Relaxed point defects in NaLiAl3SbTe4 (P1)

Each is one defect in a periodic cell, named by the atoms that it adds and removes. Nearby atoms may have rearranged, and its site needn't be the most stable one. Unless it was free, the lattice is the bulk crystal's, which may come from another functional.

Te in place of one Li atom (Al15Li4Na5Sb5Te21, charge +2, atomic moments summing to 0.6 μB), relaxed in r2SCAN+rVV10:
50
Lattice="3.7353 -8.7198 -6.5921 4.0953 -8.8576 6.9572 -10.4559 -5.8618 -0.2072" pbc="T T T"
Te 1.03 -9.493 -6.031
Al -2.722 -12.956 -5.356
Te -5.264 -13.276 -4.754
Al -6.801 -11.231 -4.098
Al 1.201 -11.02 -3.854
Te -3.368 -9.727 -3.882
Sb -1.406 -11.829 -3.286
Sb -4.056 -17.453 -3.206
Sb 1.141 -5.903 -3.235
Li -5.361 -15.095 -2.737
Li 2.54 -15.109 -2.491
Te -0.265 -15.098 -2.287
Te -5.465 -10.199 -1.953
Te 2.51 -9.846 -1.95
Al -6.614 -7.786 -1.546
Al -3.907 -19.349 -1.366
Al 1.08 -7.75 -1.33
Al -1.721 -13.321 -1.06
Te -1.302 -8.666 -0.775
Te -8.987 -8.574 -0.849
Na -0.024 -17.585 -0.591
Te 4.18 -14.312 -0.462
Te -4.079 -14.153 -0.482
Na -2.396 -6.024 0.008
Na 2.63 -11.876 0.26
Te -5.364 -6.584 0.492
Te -2.719 -18.27 0.818
Te 2.259 -6.569 0.803
Te -0.31 -12.309 0.917
Na -5.298 -11.797 0.971
Al -3.837 -15.87 1.501
Al 4.22 -15.897 1.6
Al -1.117 -9.765 1.568
Al 1.443 -4.087 1.585
Te 1.52 -15.989 1.674
Te -1.117 -4.431 2.168
Te 4.087 -10.323 2.36
Te -3.578 -9.997 2.531
Al -5.333 -8.051 2.709
Al -0.029 -14.126 2.883
Al 2.617 -8.205 2.921
Sb -2.482 -14.843 3.509
Sb 0.14 -8.774 3.641
Li -3.594 -12.361 4.019
Li 4.028 -12.343 4.167
Te -6.294 -12.696 4.346
Te 1.425 -12.943 4.695
Al 0.13 -10.771 5.384
Te -2.261 -11.437 6.197
Na -6.204 -14.782 6.465

Te in place of one Li atom (Al15Li4Na5Sb5Te21, charge -2, atomic moments summing to 0.4 μB), loosely relaxed in r2SCAN+rVV10:
50
Lattice="3.7353 -8.7198 -6.5921 4.0953 -8.8576 6.9572 -10.4559 -5.8618 -0.2072" pbc="T T T"
Te 0.661 -9.305 -5.824
Al -2.784 -12.499 -5.083
Te -5.375 -13.056 -4.795
Al -6.908 -11.008 -4.105
Al 1.505 -11.181 -3.906
Sb -0.51 -12.836 -3.481
Sb -4.004 -17.512 -3.336
Te -2.426 -10.735 -3.178
Sb 1.117 -5.781 -3.19
Li -5.165 -15.058 -2.946
Li 2.372 -15.172 -2.529
Te -5.529 -9.469 -2.536
Te 2.718 -9.741 -2.048
Te -0.063 -16.232 -1.701
Al -6.86 -7.496 -1.532
Al -4.222 -19.3 -1.411
Al 1.293 -7.648 -1.33
Al -1.265 -13.941 -1.219
Te -9.189 -8.371 -0.78
Te -3.785 -14.381 -0.671
Na -4.526 -11.527 -0.72
Te -1.091 -8.381 -0.636
Te 3.836 -14.168 -0.426
Na -2.69 -5.909 0.045
Na 2.57 -11.576 0.283
Na 7.585 -17.591 0.367
Te -5.627 -6.521 0.626
Te 2.799 -6.531 0.649
Te -3.002 -18.223 0.728
Te -0.274 -12.368 0.795
Na 0.003 -17.98 1.091
Al 1.674 -4.177 1.406
Al -3.829 -15.764 1.544
Al -1.173 -9.864 1.482
Al 3.891 -15.664 1.739
Te -3.755 -10.288 1.918
Te -0.782 -4.654 2.066
Te 4.094 -10.238 2.441
Te 1.438 -15.931 2.602
Al -5.205 -8.241 2.729
Al 2.595 -8.11 2.851
Al -0.112 -13.899 2.984
Sb -2.67 -14.48 3.538
Sb 0.08 -8.731 3.508
Li -3.959 -12.103 3.952
Li 3.945 -12.278 4.269
Te -6.568 -12.711 4.557
Te 1.315 -12.656 4.834
Al -0.007 -10.51 5.491
Te -2.395 -11.409 6.112

Te in place of one Al atom (Al14Li5Na5Sb5Te21, charge +1), relaxed in r2SCAN+rVV10:
50
Lattice="3.7353 -8.7198 -6.5921 4.0953 -8.8576 6.9572 -10.4559 -5.8618 -0.2072" pbc="T T T"
Te 0.89 -9.372 -6.008
Te -2.666 -12.92 -5.409
Te -5.447 -13.106 -4.593
Al -6.917 -11.006 -3.999
Al 1.123 -11.067 -3.923
Sb -3.945 -17.559 -3.311
Sb 1.067 -5.836 -3.179
Sb -1.465 -11.454 -3.136
Li -5.14 -15.167 -2.782
Li -2.947 -9.156 -2.787
Li 2.475 -15.105 -2.63
Te -5.385 -10.023 -2.162
Te 2.663 -9.824 -2.192
Te -0.15 -15.598 -2.127
Al -6.519 -7.798 -1.48
Al -4.075 -19.371 -1.382
Al 1.238 -7.785 -1.393
Al -1.487 -13.507 -1.344
Te -1.092 -8.851 -0.779
Te -8.973 -8.422 -0.802
Te -3.876 -14.22 -0.566
Te 1.261 -19.794 -0.488
Te 3.984 -14.3 -0.483
Na -2.065 -6.063 -0.319
Na -10.41 -5.919 -0.258
Na 2.719 -11.686 0.155
Na -0.198 -17.278 0.317
Na -5.269 -11.724 0.326
Te -4.87 -7.017 0.428
Te -2.958 -18.25 0.821
Te -0.141 -12.49 0.775
Te 2.287 -6.581 0.783
Al -1.078 -10.078 1.537
Al 1.418 -4.085 1.517
Al -3.811 -15.769 1.554
Al 4.045 -15.783 1.664
Te -1.165 -4.447 2.037
Te 1.527 -16.104 2.369
Te -3.54 -10.455 2.369
Te 4.1 -10.263 2.356
Al -5.129 -8.37 2.667
Al -0.028 -14.074 2.932
Al 2.586 -8.198 2.927
Sb 0.06 -8.741 3.487
Sb -2.482 -14.781 3.605
Li -3.788 -12.482 4.149
Li 3.965 -12.221 4.268
Te -6.458 -12.772 4.514
Te 1.289 -12.727 4.761
Al 0.018 -10.553 5.398

Te in place of one Al atom (Al14Li5Na5Sb5Te21, charge +2, atomic moments summing to 0.6 μB), relaxed in r2SCAN+rVV10:
50
Lattice="3.7353 -8.7198 -6.5921 4.0953 -8.8576 6.9572 -10.4559 -5.8618 -0.2072" pbc="T T T"
Te 0.889 -9.45 -6.033
Te -2.559 -12.777 -5.262
Te -5.298 -13.145 -4.692
Al -6.808 -11.011 -4.092
Al 1.161 -10.994 -3.849
Sb -4.013 -17.56 -3.292
Sb 1.172 -5.879 -3.293
Sb -1.421 -11.181 -2.924
Li -5.032 -15.089 -2.74
Li -3.145 -8.959 -2.702
Li 2.475 -15.135 -2.544
Te -0.271 -15.31 -2.283
Te 2.754 -9.758 -2.186
Te -5.431 -10.167 -2.061
Al -6.658 -7.932 -1.557
Al -4.046 -19.386 -1.374
Al 1.31 -7.739 -1.42
Al -1.579 -13.323 -1.231
Te -1.047 -8.881 -0.796
Te -9.097 -8.507 -0.842
Te 4.019 -14.293 -0.456
Te -3.957 -14.053 -0.482
Na -0.027 -17.299 -0.077
Na -2.2 -6.121 -0.116
Na 2.687 -11.693 0.101
Te -5.088 -7.016 0.362
Te -2.807 -18.228 0.741
Na -5.362 -11.615 0.68
Te 2.212 -6.582 0.818
Te -0.143 -12.483 0.867
Al -3.798 -15.795 1.486
Al 1.344 -4.081 1.531
Al 4.05 -15.858 1.624
Al -1.028 -10.066 1.595
Te -1.21 -4.437 2.148
Te 1.503 -16.2 2.224
Te 4.118 -10.305 2.308
Te -3.481 -10.267 2.585
Al -5.242 -8.264 2.687
Al -0.003 -14.182 2.939
Al 2.621 -8.243 2.917
Sb -2.465 -14.904 3.558
Sb 0.117 -8.77 3.556
Li -3.795 -12.618 3.964
Li 3.966 -12.317 4.151
Te -6.424 -12.766 4.457
Te 1.348 -12.876 4.769
Al 0.071 -10.69 5.367
Te -2.463 -11.292 5.98
Na -6.32 -14.791 6.623

Sb in place of one Na atom (Al15Li5Na4Sb6Te20, charge +2), loosely relaxed in r2SCAN+rVV10:
50
Lattice="3.7353 -8.7198 -6.5921 4.0953 -8.8576 6.9572 -10.4559 -5.8618 -0.2072" pbc="T T T"
Sb 3.709 -8.709 -6.431
Te 0.707 -9.425 -5.942
Al -2.492 -12.846 -5.336
Te -5.109 -13.074 -4.611
Al -6.808 -11.028 -4.067
Al 1.094 -11.112 -3.809
Sb -3.964 -17.631 -3.245
Sb -1.436 -11.675 -3.239
Sb 1.194 -5.818 -3.176
Li -5.257 -15.232 -2.81
Li -2.745 -9.305 -2.77
Li 2.529 -15.134 -2.617
Te -5.397 -9.823 -2.23
Te -0.084 -15.656 -2.085
Te 2.563 -9.791 -2.095
Al -6.615 -7.602 -1.605
Al -1.434 -13.545 -1.365
Al -4.116 -19.363 -1.256
Al 1.178 -7.713 -1.322
Te -9.065 -8.399 -0.861
Te -3.838 -14.303 -0.691
Te -1.21 -8.504 -0.65
Te 3.965 -14.312 -0.419
Na -5.176 -11.762 0.013
Na -2.563 -5.95 -0.015
Na 0.058 -17.594 0.168
Na 2.649 -11.714 0.199
Te -5.445 -6.611 0.595
Te -2.834 -18.239 0.793
Te -0.209 -12.43 0.766
Te 2.395 -6.54 0.812
Al -3.77 -15.757 1.466
Al -1.15 -9.996 1.489
Al 1.418 -4.119 1.575
Al 3.981 -15.733 1.762
Te -3.698 -10.324 2.125
Te -1.129 -4.427 2.099
Te 1.467 -16.167 2.343
Te 4.146 -10.258 2.307
Al -5.196 -8.266 2.73
Al -0.011 -14.067 2.884
Al 2.546 -8.279 2.883
Sb -2.531 -14.628 3.482
Sb 0.047 -8.808 3.52
Li -3.774 -12.275 4.009
Li 3.978 -12.276 4.109
Te -6.452 -12.827 4.593
Te 1.403 -12.823 4.716
Al 0.034 -10.711 5.332
Te -2.332 -11.442 6.141

Sb in place of one Na atom (Al15Li5Na4Sb6Te20, charge -2), loosely relaxed in r2SCAN+rVV10:
50
Lattice="3.7353 -8.7198 -6.5921 4.0953 -8.8576 6.9572 -10.4559 -5.8618 -0.2072" pbc="T T T"
Te 1.021 -9.317 -6.062
Sb -6.438 -13.466 -5.462
Al -2.073 -12.952 -5.418
Al -7.221 -11.307 -4.192
Te -4.181 -12.851 -4.015
Al 1.406 -10.927 -3.908
Sb -3.991 -17.619 -3.312
Sb -1.022 -11.696 -3.329
Li -5.295 -15.159 -3.146
Sb 0.738 -5.732 -3.125
Li -2.892 -9.618 -2.922
Li 2.496 -15.185 -2.667
Te -5.656 -9.906 -2.415
Te -0.097 -15.802 -2.068
Te 2.628 -9.712 -1.943
Al -6.789 -7.713 -1.597
Al -1.378 -13.586 -1.458
Al -4.118 -19.474 -1.395
Al 1.045 -7.7 -1.397
Te -3.786 -14.363 -0.701
Te -1.309 -8.664 -0.71
Te -9.178 -8.096 -0.668
Te 3.888 -14.339 -0.473
Na -5.191 -11.797 -0.161
Na -2.276 -5.911 -0.112
Na 2.599 -11.757 0.231
Na -0.198 -17.796 0.252
Te -5.179 -6.758 0.429
Te 2.335 -6.529 0.668
Te -3.091 -18.278 0.794
Te -0.248 -12.517 0.777
Al 1.502 -4.05 1.397
Al -3.808 -15.772 1.479
Al -1.212 -10.078 1.489
Al 3.916 -15.852 1.698
Te -3.763 -10.455 2.118
Te -1.003 -4.399 2.119
Te 1.351 -16.263 2.295
Te 4.08 -10.208 2.262
Al -5.214 -8.312 2.647
Al 2.544 -8.131 2.837
Al -0.078 -14.137 2.928
Sb 0.04 -8.834 3.432
Sb -2.595 -14.665 3.538
Li -3.972 -12.359 4.113
Li 3.968 -12.023 4.326
Te -6.603 -12.98 4.649
Te 1.34 -12.76 4.686
Al 0.029 -10.602 5.406
Te -2.303 -11.477 6.141

Sb in place of one Na atom (Al15Li5Na4Sb6Te20, charge +1, atomic moments summing to 0.4 μB), relaxed in r2SCAN+rVV10:
50
Lattice="3.7353 -8.7198 -6.5921 4.0953 -8.8576 6.9572 -10.4559 -5.8618 -0.2072" pbc="T T T"
Te 1.029 -9.392 -6.006
Al -2.558 -12.841 -5.309
Te -5.183 -13.114 -4.634
Al -6.854 -11.047 -4.075
Al 1.129 -11.074 -3.882
Sb -4.057 -17.497 -3.27
Sb -1.392 -11.69 -3.26
Sb 1.147 -5.858 -3.218
Li -5.378 -15.175 -2.78
Li -2.693 -9.327 -2.801
Li 2.512 -15.153 -2.591
Te -5.329 -9.876 -2.301
Te -0.11 -15.68 -2.064
Te 2.491 -9.845 -2
Al -6.655 -7.732 -1.584
Al -1.431 -13.541 -1.361
Al -4.212 -19.251 -1.308
Al 1.126 -7.724 -1.339
Te -9.027 -8.645 -0.841
Te -3.847 -14.3 -0.677
Te -1.262 -8.489 -0.62
Te 3.916 -14.287 -0.405
Na -5.205 -11.755 0.02
Na -2.609 -5.929 0.026
Na -0.004 -17.598 0.22
Na 2.622 -11.708 0.346
Te -5.498 -6.615 0.589
Te -2.899 -18.231 0.792
Te -0.26 -12.438 0.813
Te 2.377 -6.606 0.789
Al -3.787 -15.747 1.499
Al -1.174 -9.975 1.525
Al 1.428 -4.19 1.601
Al 4.047 -15.852 1.691
Te -3.728 -10.3 2.13
Te -1.127 -4.455 2.136
Te 1.504 -16.179 2.328
Te 4.15 -10.231 2.433
Al -5.253 -8.25 2.738
Al -0.016 -14.104 2.92
Al 2.524 -8.233 2.907
Sb -2.539 -14.678 3.546
Sb 0.042 -8.825 3.566
Li -3.758 -12.264 4.019
Li 3.959 -12.328 4.144
Te -6.511 -12.528 4.356
Te 1.38 -12.824 4.74
Al 0.089 -10.672 5.455
Te -2.322 -11.413 6.171
Sb -5.667 -14.556 6.434

Sb in place of one Na atom (Al15Li5Na4Sb6Te20, charge -1, atomic moments summing to 0.4 μB), loosely relaxed in r2SCAN+rVV10:
50
Lattice="3.7353 -8.7198 -6.5921 4.0953 -8.8576 6.9572 -10.4559 -5.8618 -0.2072" pbc="T T T"
Sb -6.566 -13.416 -5.574
Al -2.128 -13.047 -5.408
Al -7.266 -11.201 -4.2
Te -4.32 -12.946 -4.072
Al 1.314 -10.973 -3.973
Sb -3.952 -17.676 -3.338
Sb -1.113 -11.738 -3.329
Sb 0.724 -5.701 -3.092
Li -5.064 -15.246 -2.901
Li -2.898 -9.602 -2.902
Li 2.483 -15.16 -2.622
Te -5.658 -9.911 -2.42
Te 2.69 -9.611 -2.197
Te -0.102 -15.817 -2.044
Al -6.777 -7.715 -1.585
Al -4.143 -19.46 -1.389
Al -1.34 -13.592 -1.411
Al 1.092 -7.688 -1.398
Te -1.232 -8.719 -0.738
Te -9.171 -8.086 -0.653
Te -3.765 -14.286 -0.635
Te 3.884 -14.311 -0.43
Na -2.232 -5.964 -0.193
Na -5.222 -11.738 -0.113
Na 2.656 -11.628 0.018
Na -0.156 -17.788 0.273
Te -5.143 -6.805 0.431
Te 2.341 -6.55 0.718
Te -3.076 -18.242 0.763
Te -0.152 -12.51 0.775
Te 5.018 -18.182 0.879
Al 1.464 -4.06 1.398
Al -3.821 -15.752 1.506
Al -1.16 -10.087 1.485
Al 3.879 -15.833 1.735
Te -3.7 -10.471 2.125
Te -1.047 -4.429 2.1
Te 4.06 -10.223 2.236
Te 1.342 -16.264 2.337
Al -5.172 -8.35 2.655
Al -0.071 -14.128 2.926
Al 2.534 -8.179 2.888
Sb 0.017 -8.813 3.46
Sb -2.586 -14.662 3.552
Li -3.94 -12.356 4.107
Li 3.945 -11.987 4.341
Te -6.579 -12.945 4.661
Te 1.324 -12.749 4.69
Al -0.022 -10.623 5.389
Te -2.33 -11.519 6.182

Sb in place of one Li atom (Al15Li4Na5Sb6Te20, charge +2), relaxed in r2SCAN+rVV10:
50
Lattice="3.7353 -8.7198 -6.5921 4.0953 -8.8576 6.9572 -10.4559 -5.8618 -0.2072" pbc="T T T"
Na -6.508 -14.554 -6.717
Te 1.019 -9.43 -6.061
Al -2.491 -13.017 -5.361
Te -5.061 -13.043 -4.558
Sb -3.519 -10.037 -4.271
Al -6.87 -11.106 -4.014
Al 1.221 -10.989 -3.912
Sb -1.341 -11.748 -3.308
Sb -4.031 -17.532 -3.213
Sb 1.11 -5.881 -3.188
Li -5.266 -15.141 -2.802
Li 2.596 -15.086 -2.562
Te -0.154 -15.304 -2.282
Te 2.588 -9.785 -2.064
Te -5.442 -9.961 -2.036
Al -6.694 -7.661 -1.553
Al -4.029 -19.386 -1.313
Al 1.101 -7.768 -1.314
Al -1.597 -13.431 -1.198
Te -1.272 -8.759 -0.843
Te -9.045 -8.472 -0.809
Te -3.951 -14.277 -0.585
Te 1.468 -20.127 -0.36
Te 4.028 -14.291 -0.383
Na 0.033 -17.427 -0.275
Na -2.347 -6.101 -0.054
Na 2.639 -11.736 0.198
Na -5.241 -11.811 0.457
Te -5.323 -6.659 0.508
Te -2.786 -18.249 0.839
Te -0.242 -12.414 0.847
Te 2.284 -6.579 0.819
Al -3.844 -15.823 1.528
Al -1.134 -9.896 1.497
Al 1.451 -4.096 1.556
Al 4.165 -15.893 1.657
Te -1.125 -4.416 2.097
Te 1.518 -16.161 2.213
Te -3.637 -10.192 2.326
Te 4.08 -10.295 2.35
Al -5.278 -8.189 2.729
Al -0.107 -14.106 2.933
Al 2.591 -8.207 2.955
Sb -2.592 -14.684 3.54
Sb 0.079 -8.787 3.552
Li -3.812 -12.257 4.081
Li 3.987 -12.289 4.197
Te -6.433 -12.784 4.541
Te 1.367 -12.903 4.724
Al 0.121 -10.698 5.362

Sb in place of one Li atom (Al15Li4Na5Sb6Te20, charge +4), loosely relaxed in r2SCAN+rVV10:
50
Lattice="3.7353 -8.7198 -6.5921 4.0953 -8.8576 6.9572 -10.4559 -5.8618 -0.2072" pbc="T T T"
Te 0.984 -9.486 -6.028
Al -2.78 -12.944 -5.371
Te -5.279 -13.264 -4.742
Al -6.683 -11.132 -4.205
Al 1.327 -11.094 -3.932
Sb -1.15 -12.21 -3.301
Sb 1.247 -5.8 -3.28
Sb -4.074 -17.498 -3.188
Sb -2.56 -9.465 -3.017
Li -5.389 -15.137 -2.793
Li 2.627 -15.052 -2.592
Te -0.214 -15.036 -2.464
Te -5.241 -9.926 -2.148
Te 2.483 -9.89 -1.96
Al -6.593 -7.64 -1.609
Al 1.252 -7.677 -1.443
Al -4.026 -19.395 -1.329
Al -1.729 -13.444 -0.969
Te -8.824 -8.745 -0.947
Te -1.287 -8.433 -0.672
Te -4.093 -14.246 -0.533
Na 0.013 -17.372 -0.362
Te 4.029 -14.328 -0.41
Te 1.351 -20.036 -0.283
Na -2.59 -5.819 0.067
Na 2.702 -11.801 0.323
Na -5.276 -11.701 0.524
Te -5.436 -6.565 0.498
Te -2.738 -18.208 0.758
Te 2.298 -6.668 0.813
Te -0.231 -12.385 0.887
Al -3.873 -15.86 1.537
Al 1.597 -4.146 1.54
Al 4.258 -15.895 1.638
Al -1.215 -9.964 1.616
Te 1.514 -16.117 2.133
Te -0.968 -4.443 2.067
Te -3.693 -10.108 2.447
Te 4.09 -10.349 2.464
Al -5.383 -8.109 2.664
Al -0.105 -14.062 3.014
Al 2.589 -8.259 2.968
Sb -2.594 -14.67 3.506
Sb 0.052 -8.767 3.574
Li 3.962 -12.362 4.222
Li -3.805 -12.276 4.168
Te -6.447 -12.78 4.501
Te 1.352 -12.819 4.746
Al -0.007 -10.693 5.418
Na -6.159 -14.994 6.506

Sb in place of one Li atom (Al15Li4Na5Sb6Te20, charge -2), loosely relaxed in r2SCAN+rVV10:
50
Lattice="3.7353 -8.7198 -6.5921 4.0953 -8.8576 6.9572 -10.4559 -5.8618 -0.2072" pbc="T T T"
Te 0.681 -9.425 -5.809
Al -3.02 -12.406 -5.142
Te -5.588 -13.093 -4.891
Al -6.97 -11.011 -4.082
Al 1.497 -11.141 -3.816
Sb -0.534 -12.709 -3.504
Sb -4.024 -17.524 -3.32
Sb -2.531 -10.795 -3.187
Sb 1.045 -5.762 -3.163
Li -5.183 -15.036 -2.984
Li 2.401 -15.199 -2.558
Te -5.568 -9.504 -2.487
Te 2.696 -9.7 -2.009
Te -0.047 -16.196 -1.715
Al -6.866 -7.474 -1.527
Al -4.197 -19.364 -1.423
Al 1.225 -7.622 -1.305
Al -1.17 -13.846 -1.246
Te -9.195 -8.369 -0.808
Te -3.701 -14.371 -0.742
Na -4.459 -11.542 -0.729
Te -1.154 -8.38 -0.626
Te 3.888 -14.333 -0.404
Na 2.59 -11.717 0.188
Na -2.739 -5.884 0.167
Te 2.778 -6.535 0.629
Te -2.997 -18.262 0.718
Te -5.7 -6.44 0.677
Te -0.26 -12.356 0.837
Na 0.025 -18.024 0.97
Al 1.693 -4.168 1.389
Al -3.783 -15.781 1.462
Al -1.19 -9.859 1.495
Al 3.888 -15.771 1.807
Te -3.788 -10.227 1.883
Te -0.777 -4.551 2.09
Te 4.113 -10.248 2.299
Te 1.407 -16.012 2.584
Al -5.231 -8.193 2.748
Al 2.604 -8.146 2.796
Al -0.091 -13.943 2.985
Sb -2.66 -14.517 3.486
Sb 0.108 -8.771 3.517
Li -3.946 -12.126 3.806
Li 3.93 -12.216 4.201
Te -6.524 -12.739 4.466
Te 1.342 -12.726 4.846
Al -0.018 -10.598 5.472
Te -2.427 -11.469 5.969
Na 3.784 -8.912 6.811

Sb in place of one Li atom (Al15Li4Na5Sb6Te20, charge +1, atomic moments summing to 0.5 μB), relaxed in r2SCAN+rVV10:
50
Lattice="3.7353 -8.7198 -6.5921 4.0953 -8.8576 6.9572 -10.4559 -5.8618 -0.2072" pbc="T T T"
Te 0.947 -9.415 -6.025
Al -2.663 -12.915 -5.344
Te -5.209 -13.218 -4.691
Al -6.784 -11.203 -4.026
Al 1.173 -10.996 -3.877
Sb -3.328 -9.724 -3.772
Sb -1.362 -11.805 -3.305
Sb -4.013 -17.485 -3.235
Sb 1.153 -5.86 -3.226
Li -5.345 -15.14 -2.777
Li 2.551 -15.094 -2.574
Te -0.144 -15.435 -2.138
Te 2.509 -9.824 -1.979
Te -5.519 -10.166 -1.893
Al -6.623 -7.759 -1.512
Al -3.927 -19.36 -1.378
Al 1.069 -7.731 -1.352
Al -1.551 -13.458 -1.205
Te -1.322 -8.613 -0.81
Te -9.03 -8.473 -0.816
Te -3.927 -14.275 -0.584
Te 4.149 -14.283 -0.506
Na -0.003 -17.614 -0.137
Na -2.428 -5.982 -0.023
Na 2.628 -11.844 0.26
Te -5.363 -6.584 0.541
Na -5.286 -11.957 0.693
Te 2.23 -6.574 0.804
Te -2.779 -18.302 0.853
Te -0.302 -12.328 0.853
Al -3.792 -15.861 1.503
Al -1.159 -9.823 1.487
Al 4.173 -15.795 1.61
Al 1.447 -4.074 1.56
Te 1.542 -15.904 1.849
Te -1.126 -4.389 2.126
Te 4.109 -10.29 2.326
Te -3.64 -10.155 2.316
Al -5.262 -8.136 2.722
Al -0.023 -14.055 2.895
Al 2.579 -8.217 2.918
Sb -2.475 -14.813 3.526
Sb 0.082 -8.785 3.564
Li -3.673 -12.36 3.975
Li 4.042 -12.291 4.178
Te -6.347 -12.748 4.39
Te 1.419 -12.846 4.707
Al 0.078 -10.707 5.382
Te -2.301 -11.465 6.142
Na -6.274 -14.728 6.618

Sb in place of one Li atom (Al15Li4Na5Sb6Te20, charge +3, atomic moments summing to 0.6 μB), relaxed in r2SCAN+rVV10:
50
Lattice="3.7353 -8.7198 -6.5921 4.0953 -8.8576 6.9572 -10.4559 -5.8618 -0.2072" pbc="T T T"
Te 1.009 -9.484 -6.046
Al -2.763 -12.855 -5.357
Te -5.263 -13.216 -4.715
Al -6.753 -11.145 -4.164
Al 1.253 -11.02 -3.891
Sb -1.316 -11.823 -3.3
Sb 1.186 -5.832 -3.282
Sb -4.047 -17.495 -3.201
Li -5.357 -15.136 -2.796
Sb -2.692 -9.322 -2.803
Li 2.574 -15.107 -2.566
Te -0.151 -15.292 -2.249
Te -5.437 -10.037 -2.039
Te 2.51 -9.85 -1.952
Al -6.636 -7.677 -1.531
Al -4.01 -19.391 -1.355
Al 1.266 -7.656 -1.396
Al -1.626 -13.455 -1.16
Te -8.968 -8.614 -0.897
Te -3.991 -14.26 -0.588
Te -1.182 -8.362 -0.503
Te 4.054 -14.323 -0.44
Na -0.022 -17.571 -0.338
Na -2.615 -5.77 0.075
Na 2.678 -11.816 0.308
Na -5.27 -11.839 0.551
Te -5.456 -6.546 0.58
Te -2.765 -18.253 0.772
Te -0.246 -12.396 0.833
Te 2.272 -6.582 0.838
Al -3.81 -15.85 1.496
Al 4.217 -15.904 1.605
Al 1.497 -4.074 1.557
Al -1.162 -9.99 1.65
Te 1.512 -16.176 1.976
Te -1.059 -4.411 2.156
Te -3.678 -10.154 2.329
Te 4.124 -10.297 2.374
Al -5.311 -8.125 2.745
Al -0.041 -14.124 2.909
Al 2.603 -8.238 2.947
Sb -2.512 -14.76 3.504
Sb 0.092 -8.793 3.611
Li -3.741 -12.348 4.01
Li 4.014 -12.316 4.148
Te -6.395 -12.754 4.449
Te 1.421 -12.873 4.659
Al 0.069 -10.753 5.395
Te -2.334 -11.43 6.151
Na -6.194 -14.852 6.55

Sb in place of one Li atom (Al15Li4Na5Sb6Te20, charge -1, atomic moments summing to 0.4 μB), loosely relaxed in r2SCAN+rVV10:
50
Lattice="3.7353 -8.7198 -6.5921 4.0953 -8.8576 6.9572 -10.4559 -5.8618 -0.2072" pbc="T T T"
Na 3.592 -8.787 -6.499
Te 0.709 -9.404 -5.873
Al -2.902 -12.209 -5.279
Te -5.317 -13.083 -4.695
Al -6.831 -11.035 -4.043
Al 1.297 -11.139 -3.852
Sb -2.375 -10.211 -3.602
Sb -0.84 -12.606 -3.431
Sb -4.009 -17.572 -3.285
Sb 1.146 -5.779 -3.171
Li -5.211 -15.144 -2.877
Li 2.441 -15.152 -2.556
Te -5.368 -9.646 -2.379
Te 2.599 -9.762 -2.057
Te -0.08 -16.026 -1.827
Al -6.734 -7.607 -1.495
Al -4.087 -19.417 -1.398
Al 1.185 -7.661 -1.32
Al -1.294 -13.795 -1.142
Te -9.122 -8.416 -0.817
Te -3.794 -14.352 -0.651
Te -1.195 -8.43 -0.667
Te 3.98 -14.315 -0.431
Na -5.049 -11.694 -0.304
Na -2.72 -5.963 0.097
Na 2.599 -11.756 0.182
Na 0.086 -17.884 0.604
Te -5.643 -6.459 0.628
Te -2.902 -18.296 0.75
Te 2.561 -6.57 0.739
Te -0.275 -12.332 0.875
Al -3.788 -15.848 1.501
Al -1.192 -9.835 1.496
Al 1.566 -4.138 1.454
Al 3.965 -15.728 1.773
Te -3.77 -10.203 1.933
Te -0.947 -4.502 2.076
Te 4.104 -10.31 2.308
Te 1.412 -15.903 2.357
Al -5.257 -8.163 2.684
Al 2.614 -8.215 2.881
Al -0.116 -13.92 3.022
Sb -2.631 -14.646 3.525
Sb 0.1 -8.756 3.523
Li -3.965 -12.259 3.687
Li 3.968 -12.262 4.216
Te -6.473 -12.847 4.55
Te 1.372 -12.746 4.846
Al 0.007 -10.602 5.414
Te -2.418 -11.476 5.799

Sb in place of one Al atom (Al14Li5Na5Sb6Te20, charge +1, atomic moments summing to 0.6 μB), relaxed in r2SCAN+rVV10:
50
Lattice="3.7353 -8.7198 -6.5921 4.0953 -8.8576 6.9572 -10.4559 -5.8618 -0.2072" pbc="T T T"
Te 0.921 -9.421 -5.989
Sb -2.522 -12.881 -5.22
Te -5.301 -13.162 -4.682
Al -6.826 -11.075 -4.094
Al 1.158 -11.009 -3.829
Sb -4.003 -17.539 -3.281
Sb 1.141 -5.846 -3.251
Sb -1.404 -11.359 -3.03
Li -5.161 -15.122 -2.781
Li -2.968 -9.088 -2.757
Li 2.517 -15.157 -2.567
Te -0.183 -15.464 -2.24
Te -5.404 -10.038 -2.183
Te 2.661 -9.757 -2.093
Al -6.678 -7.857 -1.591
Al -4.057 -19.383 -1.38
Al 1.229 -7.704 -1.372
Al -1.494 -13.419 -1.29
Te -9.095 -8.484 -0.838
Te -1.131 -8.684 -0.709
Te -3.88 -14.189 -0.579
Te 1.354 -20.011 -0.458
Te 4.013 -14.31 -0.454
Na -0.047 -17.391 0.017
Na -2.302 -6.019 -0.028
Na 2.679 -11.722 0.148
Na -5.276 -11.705 0.344
Te -5.164 -6.952 0.389
Te -2.847 -18.254 0.762
Te -0.173 -12.456 0.845
Te 2.28 -6.553 0.818
Al -3.795 -15.798 1.491
Al 1.395 -4.075 1.533
Al -1.083 -10.014 1.558
Al 4.046 -15.839 1.662
Te 1.489 -16.173 2.242
Te -1.152 -4.413 2.179
Te 4.115 -10.282 2.316
Te -3.574 -10.344 2.352
Al -5.22 -8.309 2.672
Al -0.021 -14.14 2.935
Al 2.606 -8.218 2.921
Sb -2.512 -14.796 3.552
Sb 0.105 -8.802 3.555
Li -3.764 -12.45 4.061
Li 3.964 -12.295 4.166
Te -6.426 -12.763 4.475
Te 1.352 -12.852 4.769
Al 0.081 -10.672 5.418
Na -6.311 -14.765 6.658
